Relaxed structures from a DFT study of HfI4 adsorbed on α-cristobalite SiO2(101) with 2.4 OSiMe3 and 2.4 OH per nm²

They can include metastable forms and reference structures, such as a clean host or a free molecule. Learned potentials proposed many of the starting structures, and made any amorphous part.

A slab (C12H48HfI4O64Si36), relaxed in r2SCAN+rVV10 with the first 40 atoms held:
165
Lattice="12.8567 0 0 -2.0524 12.6918 0 0 0 33" pbc="T T F"
H 7.08 2.814 5
H 3.353 5.987 5
H -0.375 9.16 5
H 8.755 12.333 5
H 1.73 0.184 5.474
H 10.859 3.357 5.474
H 7.132 6.53 5.474
H 3.405 9.703 5.474
O 5.86 1.102 6.332
O 2.133 4.275 6.332
O 11.262 7.448 6.332
O 7.535 10.621 6.332
Si 6.589 2.542 6.355
Si 2.862 5.715 6.355
Si -0.866 8.888 6.355
Si 8.264 12.061 6.355
Si 2.254 0.294 6.843
O 9.267 0.518 6.773
Si 11.383 3.467 6.843
O 5.539 3.691 6.773
Si 7.656 6.64 6.843
O 1.812 6.864 6.773
Si 3.929 9.813 6.843
O 10.941 10.037 6.773
O 0 2.816 6.898
O 9.129 5.989 6.898
O 5.402 9.162 6.898
O 1.675 12.335 6.898
Si 5.232 0.017 7.345
O 2.383 1.84 7.29
Si 1.505 3.19 7.345
O 11.512 5.013 7.29
Si 10.634 6.363 7.345
O 7.785 8.186 7.29
Si 6.907 9.536 7.345
O 4.058 11.358 7.29
O 7.806 2.577 7.414
O 4.078 5.75 7.414
O 0.351 8.923 7.414
O 9.48 12.096 7.414
Si 9.104 1.723 7.832
Si 5.377 4.892 7.847
Si 1.648 8.069 7.84
O 10.411 2.671 7.866
O 6.681 5.845 7.866
O 2.957 9.015 7.866
Si 10.778 11.234 7.856
O -0.774 12.189 7.866
O 5.276 0.629 8.838
O 1.533 3.802 8.848
O 10.687 6.999 8.829
O 6.93 10.148 8.85
O 8.878 1.12 9.304
O 5.185 4.298 9.336
O 1.422 7.488 9.325
O 10.584 10.646 9.35
O 9.565 5.083 10.192
Si 4.811 0.202 10.322
O 0.463 1.896 10.282
Si 1.102 3.379 10.348
Si 10.223 6.558 10.31
O 5.821 8.248 10.257
Si 6.479 9.723 10.344
O 2.075 11.429 10.253
O 11.079 0.571 10.67
Si 9.586 1.172 10.748
O 3.597 6.927 10.707
O 7.354 3.771 10.78
Si 5.846 4.341 10.811
Si 2.106 7.534 10.784
O -0.137 10.094 10.825
Si -1.643 10.677 10.842
O 3.712 1.254 10.857
O -0.005 4.402 10.935
O 9.116 7.595 10.859
O 5.378 10.751 10.934
O 6.072 0.246 11.325
Si 12.537 0.897 11.29
O 9.689 2.688 11.307
O 2.371 3.44 11.345
Si 8.869 4.078 11.257
O 11.48 6.588 11.318
Si 5.073 7.242 11.282
Si 1.366 10.433 11.321
O 5.901 5.858 11.383
O 2.194 9.042 11.372
O 7.728 9.753 11.363
O -1.569 12.193 11.415
O 8.693 0.273 11.731
Si 3.611 2.529 11.847
O 4.959 3.42 11.79
O 1.225 6.623 11.77
O 10.306 9.767 11.821
Si 5.29 12.087 11.849
Si -0.118 5.729 11.857
Si 8.971 8.852 11.872
O 12.453 1.523 12.785
O 8.964 4.691 12.754
O 5.034 7.85 12.787
O 1.418 11.057 12.818
H 12.101 2.412 12.895
H 8.481 5.501 12.945
H 4.611 8.703 12.924
H 1.111 11.959 12.958
O 3.377 1.985 13.341
O -0.313 5.326 13.401
O 8.719 8.294 13.353
O 5.127 11.729 13.408
H 7.639 2.193 13.58
H -0.118 8.435 13.607
H 5.968 1.762 13.943
H 11.047 8.045 13.929
H 6.627 6.037 13.98
H 9.893 0.563 14.132
H 3.844 4.952 14.189
H 6.385 9.837 14.198
C 6.987 1.739 14.331
C -0.803 7.994 14.339
H 0.969 3.629 14.46
H 2.165 6.802 14.598
Si 7.559 0.007 14.72
H 5.245 4.004 14.683
Si -0.244 6.277 14.777
C 7.268 6.265 14.835
Si 7.951 7.997 14.794
Si 3.203 2.643 14.865
C 4.2 4.216 14.914
H 8.03 5.49 14.938
C 9.403 0.068 14.973
H 0.845 1.989 15.093
C 6.585 9.225 15.076
H 7.802 11.775 15.09
H 7.031 2.376 15.219
C 1.397 2.926 15.176
H -0.768 8.63 15.227
I -1.72 11.719 15.212
H 5.655 8.721 15.347
C 1.504 6.453 15.396
H 10.525 5.272 15.643
H 6.628 6.194 15.72
H 1.92 5.537 15.808
H 9.635 0.643 15.875
H 4.162 4.683 15.901
H 6.856 9.893 15.895
H 3.388 0.436 15.97
H 4.932 1.293 16.017
C 11.545 5.391 16.016
H 3.585 11.75 15.952
C 3.854 1.417 16.096
H 9.986 7.442 16.139
H 9.649 9.171 16.12
H 1.242 3.32 16.184
H 11.947 4.391 16.193
H 1.517 7.213 16.183
C 9.189 8.181 16.169
C 4.629 11.962 16.187
H 5.096 11.026 16.494
H 11.504 5.91 16.976
H 4.65 12.642 17.042
H 3.631 1.755 17.111
H 8.681 8.096 17.133
Hf 10.906 11.47 17.846
I -0.557 9.333 18.631
I 8.347 11.275 18.584
I 1.082 0.96 19.018

A slab (C12H48HfI4O64Si36), relaxed in r2SCAN+rVV10 with the first 40 atoms held:
165
Lattice="12.8567 0 0 -2.0524 12.6918 0 0 0 33" pbc="T T F"
H 7.08 2.814 5
H 3.353 5.987 5
H -0.375 9.16 5
H 8.755 12.333 5
H 1.73 0.184 5.474
H 10.859 3.357 5.474
H 7.132 6.53 5.474
H 3.405 9.703 5.474
O 5.86 1.102 6.332
O 2.133 4.275 6.332
O 11.262 7.448 6.332
O 7.535 10.621 6.332
Si 6.589 2.542 6.355
Si 2.862 5.715 6.355
Si -0.866 8.888 6.355
Si 8.264 12.061 6.355
Si 2.254 0.294 6.843
O 9.267 0.518 6.773
Si 11.383 3.467 6.843
O 5.539 3.691 6.773
Si 7.656 6.64 6.843
O 1.812 6.864 6.773
Si 3.929 9.813 6.843
O 10.941 10.037 6.773
O 0 2.816 6.898
O 9.129 5.989 6.898
O 5.402 9.162 6.898
O 1.675 12.335 6.898
Si 5.232 0.017 7.345
O 2.383 1.84 7.29
Si 1.505 3.19 7.345
O 11.512 5.013 7.29
Si 10.634 6.363 7.345
O 7.785 8.186 7.29
Si 6.907 9.536 7.345
O 4.058 11.358 7.29
O 7.806 2.577 7.414
O 4.078 5.75 7.414
O 0.351 8.923 7.414
O 9.48 12.096 7.414
Si 9.104 1.723 7.832
Si 5.377 4.892 7.847
Si 1.648 8.068 7.84
O 10.411 2.671 7.866
O 6.681 5.845 7.866
O 2.957 9.015 7.866
Si 10.778 11.235 7.856
O -0.774 12.189 7.865
O 5.274 0.631 8.837
O 1.534 3.803 8.847
O 10.685 6.999 8.829
O 6.928 10.149 8.85
O 8.876 1.121 9.303
O 5.186 4.298 9.336
O 1.422 7.487 9.325
O 10.584 10.646 9.35
O 9.562 5.086 10.195
Si 4.812 0.204 10.322
O 0.464 1.897 10.283
Si 1.103 3.381 10.347
Si 10.222 6.56 10.31
O 5.819 8.251 10.258
Si 6.477 9.725 10.344
O 2.078 11.431 10.256
O 11.079 0.575 10.664
Si 9.587 1.174 10.746
O 3.596 6.927 10.706
O 7.354 3.772 10.784
Si 5.846 4.342 10.811
Si 2.105 7.535 10.784
O -0.136 10.098 10.825
Si -1.643 10.678 10.842
O 3.712 1.256 10.858
O -0.004 4.405 10.93
O 9.116 7.596 10.86
O 5.378 10.754 10.938
O 6.076 0.252 11.321
Si 12.536 0.899 11.289
O 9.689 2.689 11.306
O 2.371 3.442 11.344
Si 8.869 4.079 11.259
O 11.48 6.591 11.316
Si 5.072 7.243 11.281
Si 1.368 10.434 11.323
O 5.9 5.86 11.382
O 2.194 9.043 11.371
O 7.729 9.755 11.36
O -1.571 12.195 11.415
O 8.697 0.274 11.731
Si 3.61 2.531 11.847
O 4.959 3.422 11.791
O 1.224 6.624 11.772
O 10.306 9.768 11.82
Si 5.291 12.092 11.849
Si -0.119 5.73 11.856
Si 8.971 8.855 11.872
O 12.448 1.523 12.784
O 8.966 4.689 12.758
O 5.033 7.851 12.787
O 1.42 11.056 12.82
H 12.094 2.411 12.895
H 4.61 8.705 12.922
H 8.48 5.496 12.954
H 1.113 11.957 12.962
O 3.375 1.989 13.341
O -0.315 5.321 13.397
O 8.716 8.299 13.353
O 5.127 11.742 13.41
H 7.631 2.207 13.554
H -0.131 8.422 13.617
H 5.962 1.779 13.928
H 11.031 8.037 13.929
H 6.62 6.057 13.968
H 9.891 0.578 14.118
H 3.809 4.972 14.163
H 6.392 9.86 14.187
C 6.982 1.76 14.313
C -0.821 7.982 14.344
H 0.953 3.618 14.447
H 2.136 6.804 14.648
Si 7.556 0.031 14.715
H 5.223 4.04 14.654
Si -0.27 6.263 14.78
C 7.251 6.281 14.831
Si 7.943 8.01 14.793
Si 3.196 2.66 14.86
C 4.177 4.243 14.89
H 8.009 5.503 14.941
C 9.4 0.099 14.968
H 0.846 1.98 15.09
C 6.585 9.248 15.067
H 7.798 11.808 15.103
H 7.029 2.405 15.194
C 1.387 2.924 15.168
H -0.789 8.616 15.233
I -1.724 11.716 15.196
H 5.651 8.751 15.336
C 1.466 6.438 15.43
H 10.482 5.256 15.603
H 6.601 6.212 15.708
H 1.884 5.518 15.834
H 9.632 0.692 15.859
H 4.142 4.717 15.875
H 6.857 9.917 15.885
H 3.397 0.47 15.995
H 4.938 1.333 16.02
C 11.497 5.365 15.992
H 3.583 11.784 15.954
C 3.861 1.454 16.103
H 9.967 7.44 16.146
H 9.647 9.173 16.124
H 1.225 3.323 16.172
H 11.892 4.36 16.16
H 1.461 7.185 16.23
C 9.178 8.187 16.172
C 4.628 11.993 16.186
H 5.093 11.057 16.494
H 11.446 5.87 16.959
H 4.654 12.675 17.04
H 3.642 1.807 17.114
H 8.664 8.108 17.133
Hf 10.898 11.483 17.831
I -0.57 9.35 18.634
I 8.339 11.296 18.57
I 1.075 0.979 18.989

A slab (C12H48HfI4O64Si36), relaxed in r2SCAN+rVV10 with the first 40 atoms held:
165
Lattice="12.8567 0 0 -2.0524 12.6918 0 0 0 33" pbc="T T F"
H 7.08 2.814 5
H 3.353 5.987 5
H -0.375 9.16 5
H 8.755 12.333 5
H 1.73 0.184 5.474
H 10.859 3.357 5.474
H 7.132 6.53 5.474
H 3.405 9.703 5.474
O 5.86 1.102 6.332
O 2.133 4.275 6.332
O 11.262 7.448 6.332
O 7.535 10.621 6.332
Si 6.589 2.542 6.355
Si 2.862 5.715 6.355
Si -0.866 8.888 6.355
Si 8.264 12.061 6.355
Si 2.254 0.294 6.843
O 9.267 0.518 6.773
Si 11.383 3.467 6.843
O 5.539 3.691 6.773
Si 7.656 6.64 6.843
O 1.812 6.864 6.773
Si 3.929 9.813 6.843
O 10.941 10.037 6.773
O 0 2.816 6.898
O 9.129 5.989 6.898
O 5.402 9.162 6.898
O 1.675 12.335 6.898
Si 5.232 0.017 7.345
O 2.383 1.84 7.29
Si 1.505 3.19 7.345
O 11.512 5.013 7.29
Si 10.634 6.363 7.345
O 7.785 8.186 7.29
Si 6.907 9.536 7.345
O 4.058 11.358 7.29
O 7.806 2.577 7.414
O 4.078 5.75 7.414
O 0.351 8.923 7.414
O 9.48 12.096 7.414
Si 9.102 1.721 7.837
Si 5.375 4.891 7.845
Si 1.65 8.065 7.848
Si 10.78 11.24 7.841
O 10.41 2.67 7.865
O 6.681 5.843 7.866
O 2.955 9.018 7.864
O -0.772 12.193 7.864
O 5.268 0.635 8.837
O 1.539 3.813 8.84
O 10.667 6.986 8.841
O 6.922 10.135 8.86
O 8.884 1.122 9.315
O 5.164 4.287 9.325
O 1.467 7.473 9.337
O 10.596 10.636 9.322
O 0.61 1.802 10.233
O 9.669 4.994 10.201
Si 4.955 0.14 10.34
Si 1.191 3.305 10.333
Si 10.302 6.476 10.33
O 5.974 8.181 10.316
O 2.331 11.321 10.293
Si 6.603 9.668 10.38
O 11.162 0.607 10.537
O 7.397 3.724 10.625
O 0.004 10.165 10.637
Si 9.657 1.141 10.73
O 3.691 6.94 10.691
Si 5.888 4.279 10.768
Si 2.171 7.466 10.793
Si -1.528 10.647 10.76
O 3.824 1.088 10.997
O 0.069 4.252 11.008
O 9.197 7.435 11.016
O 5.524 10.642 11.098
O 6.297 0.238 11.222
Si 12.605 0.853 11.225
Si 8.87 4.023 11.224
O 2.504 3.358 11.262
O 11.616 6.505 11.261
Si 5.167 7.185 11.309
O 7.943 9.712 11.281
Si 1.464 10.387 11.298
O 9.688 2.636 11.357
O 5.95 5.773 11.392
O 2.189 8.95 11.445
O -1.546 12.133 11.404
O 8.886 0.16 11.74
O 1.344 6.465 11.746
O 10.542 9.615 11.709
O 5.062 3.311 11.755
Si 3.699 2.451 11.863
Si -0.03 5.622 11.868
Si 9.151 8.81 11.87
Si 5.433 12.058 11.884
O 12.465 1.498 12.704
O 8.804 4.66 12.712
H 12.087 2.381 12.772
H 8.35 5.502 12.819
O 5.137 7.756 12.826
O 1.401 11.022 12.79
H 1.096 11.931 12.884
H 4.729 8.611 12.99
H 7.483 2.195 13.239
O 3.4 2.029 13.385
O -0.296 5.251 13.409
O 8.949 8.468 13.43
O 5.167 11.852 13.455
H -1.118 8.317 13.58
H 9.238 11.591 13.567
H 2.587 5.088 13.695
H 5.831 1.974 13.812
H 0.6 8.041 13.864
H 4.313 4.802 13.959
C 6.877 1.921 14.106
H 10.716 10.831 14.155
C -0.395 7.94 14.307
H 6.446 10.179 14.253
C 3.318 4.67 14.392
C 9.674 11.045 14.407
H 9.808 0.659 14.488
H 0.521 3.097 14.637
H 9.665 6.306 14.62
Si 7.373 0.242 14.726
Si 2.995 2.875 14.772
Si -0.708 6.155 14.757
Si 8.775 9.455 14.771
H 7.06 2.684 14.867
H 1.007 1.443 15.001
H 10.216 4.672 14.99
H 6.531 8.584 14.986
C 6.943 9.596 15.027
C 1.229 2.493 15.203
C 10.393 5.731 15.191
H -0.42 8.599 15.178
C 9.134 0.399 15.307
H 3.288 5.273 15.301
H 9.67 11.717 15.267
H 3.232 12.089 15.744
I 3.191 8.506 15.841
H 7.462 12.193 15.791
H 9.177 1.213 16.037
H 5.111 2.448 16.041
H 1.402 5.664 16.008
H 6.692 10.031 15.996
C 4.251 12.274 16.092
C 4.044 2.293 16.192
C 0.336 5.677 16.22
I 6.606 5.657 16.199
H 10.544 8.453 16.243
H 1.061 2.676 16.267
H 10.212 5.909 16.253
C 9.487 8.705 16.317
H 3.876 1.234 16.396
H 4.651 11.327 16.462
H 0.049 4.701 16.613
H 8.94 7.817 16.637
H 6.257 0.278 16.932
H 0.168 6.413 17.013
H 3.749 2.85 17.086
H 9.38 9.455 17.108
Hf 4.83 7.189 17.474
I 3.334 5.603 19.005
I 6.102 8.927 19.048

A slab (C12H48HfI4O64Si36), relaxed in r2SCAN+rVV10 with the first 40 atoms held:
165
Lattice="12.8567 0 0 -2.0524 12.6918 0 0 0 33" pbc="T T F"
H 7.08 2.814 5
H 3.353 5.987 5
H -0.375 9.16 5
H 8.755 12.333 5
H 1.73 0.184 5.474
H 10.859 3.357 5.474
H 7.132 6.53 5.474
H 3.405 9.703 5.474
O 5.86 1.102 6.332
O 2.133 4.275 6.332
O 11.262 7.448 6.332
O 7.535 10.621 6.332
Si 6.589 2.542 6.355
Si 2.862 5.715 6.355
Si -0.866 8.888 6.355
Si 8.264 12.061 6.355
Si 2.254 0.294 6.843
O 9.267 0.518 6.773
Si 11.383 3.467 6.843
O 5.539 3.691 6.773
Si 7.656 6.64 6.843
O 1.812 6.864 6.773
Si 3.929 9.813 6.843
O 10.941 10.037 6.773
O 0 2.816 6.898
O 9.129 5.989 6.898
O 5.402 9.162 6.898
O 1.675 12.335 6.898
Si 5.232 0.017 7.345
O 2.383 1.84 7.29
Si 1.505 3.19 7.345
O 11.512 5.013 7.29
Si 10.634 6.363 7.345
O 7.785 8.186 7.29
Si 6.907 9.536 7.345
O 4.058 11.358 7.29
O 7.806 2.577 7.414
O 4.078 5.75 7.414
O 0.351 8.923 7.414
O 9.48 12.096 7.414
Si 9.108 1.723 7.838
Si 5.376 4.894 7.835
Si 1.647 8.067 7.829
O 10.412 2.674 7.863
O 6.682 5.842 7.863
O 2.955 9.015 7.864
Si 10.777 11.235 7.853
O -0.777 12.193 7.867
O 5.253 0.635 8.848
O 10.692 6.986 8.836
O 6.966 10.161 8.84
O 1.479 3.759 8.88
O 8.947 1.111 9.316
O 5.158 4.28 9.305
O 1.419 7.433 9.286
O 10.583 10.644 9.344
O 5.994 8.116 10.128
O 9.842 4.929 10.221
O 2.123 11.356 10.152
Si 4.86 0.117 10.334
Si 10.385 6.449 10.328
Si 6.587 9.607 10.311
O 0.619 1.823 10.441
Si 1.235 3.326 10.424
O 7.475 3.815 10.484
O 3.721 6.892 10.477
Si 5.952 4.285 10.708
Si 2.23 7.463 10.676
O -0.081 10.037 10.719
O 11.146 0.625 10.76
Si 9.601 1.116 10.787
Si -1.598 10.576 10.813
O 9.227 7.355 10.996
O 5.459 10.543 10.989
O 3.799 1.103 11.053
Si 5.165 7.17 11.149
Si 8.908 4.036 11.203
O 0.162 4.262 11.212
O 11.715 6.536 11.23
O 2.293 8.973 11.246
Si 1.432 10.342 11.213
O 6.163 0.074 11.278
O 2.613 3.404 11.256
O 7.867 9.588 11.283
Si 12.628 0.803 11.353
O 9.602 2.598 11.43
O 5.946 5.773 11.351
O -1.555 12.07 11.47
O 8.744 0.098 11.675
O 5.217 3.247 11.688
O 1.464 6.503 11.703
O 10.413 9.587 11.754
Si 3.8 2.494 11.884
Si 0.07 5.725 11.928
Si 9.067 8.698 11.897
Si 5.35 11.91 11.856
O 5.038 7.842 12.616
O 8.76 4.725 12.658
H 8.465 5.64 12.697
H 4.731 8.752 12.689
O 1.516 10.929 12.709
O 12.588 1.451 12.906
H 12.293 2.382 12.913
H -0.08 8.652 13.031
H 0.884 11.581 13.036
O 8.771 8.239 13.398
O 5.16 11.524 13.402
O 3.584 2.25 13.458
O -0.129 5.641 13.52
H 4.076 5.358 13.552
H 6.619 1.923 13.665
H 11.247 8.355 13.843
H 8.321 1.539 13.933
H 5.551 4.523 14.045
C -0.534 8.411 13.994
I 8.55 11.569 13.983
H 2.525 7.315 14.052
C 7.326 1.488 14.38
H 1.213 3.969 14.434
C 4.539 4.789 14.361
H 4.456 0.078 14.479
Si 0.16 6.834 14.672
H -0.327 9.248 14.664
Si 3.591 3.25 14.8
H 7.541 5.632 14.786
H 5.827 7.828 14.842
H 6.31 9.522 14.759
Si 4.824 12.415 14.786
H 2.772 11.108 14.94
I 10.797 3.172 14.993
H 9.28 5.709 15.046
C 1.978 7.101 14.971
Si 8.283 7.999 14.981
Hf 12.051 0.761 15.103
C 3.027 12.154 15.125
C 1.814 3.562 15.247
H 4.623 5.457 15.222
C 6.53 8.564 15.23
I -0.409 12.299 15.241
H 7.35 2.13 15.262
C 8.33 6.171 15.315
H 2.466 6.265 15.469
H 1.382 2.606 15.563
H 2.079 7.975 15.623
H 10.389 9.148 15.738
H 5.393 2.143 16.147
H 1.725 4.236 16.102
H 11.107 6.265 16.158
C 9.428 8.874 16.173
H 2.783 12.387 16.161
C 4.365 2.467 16.295
C -0.669 6.362 16.265
H 6.356 8.675 16.305
H 6.78 11.707 16.261
C 5.697 11.794 16.308
H 8.172 6.005 16.385
H 8.975 9.79 16.56
H 5.284 10.831 16.613
H 3.781 1.622 16.661
H -0.29 5.424 16.673
H -0.48 7.151 17
H 9.626 8.221 17.028
H 4.368 3.229 17.081
H 5.463 12.51 17.104
I 11.475 0.372 17.721
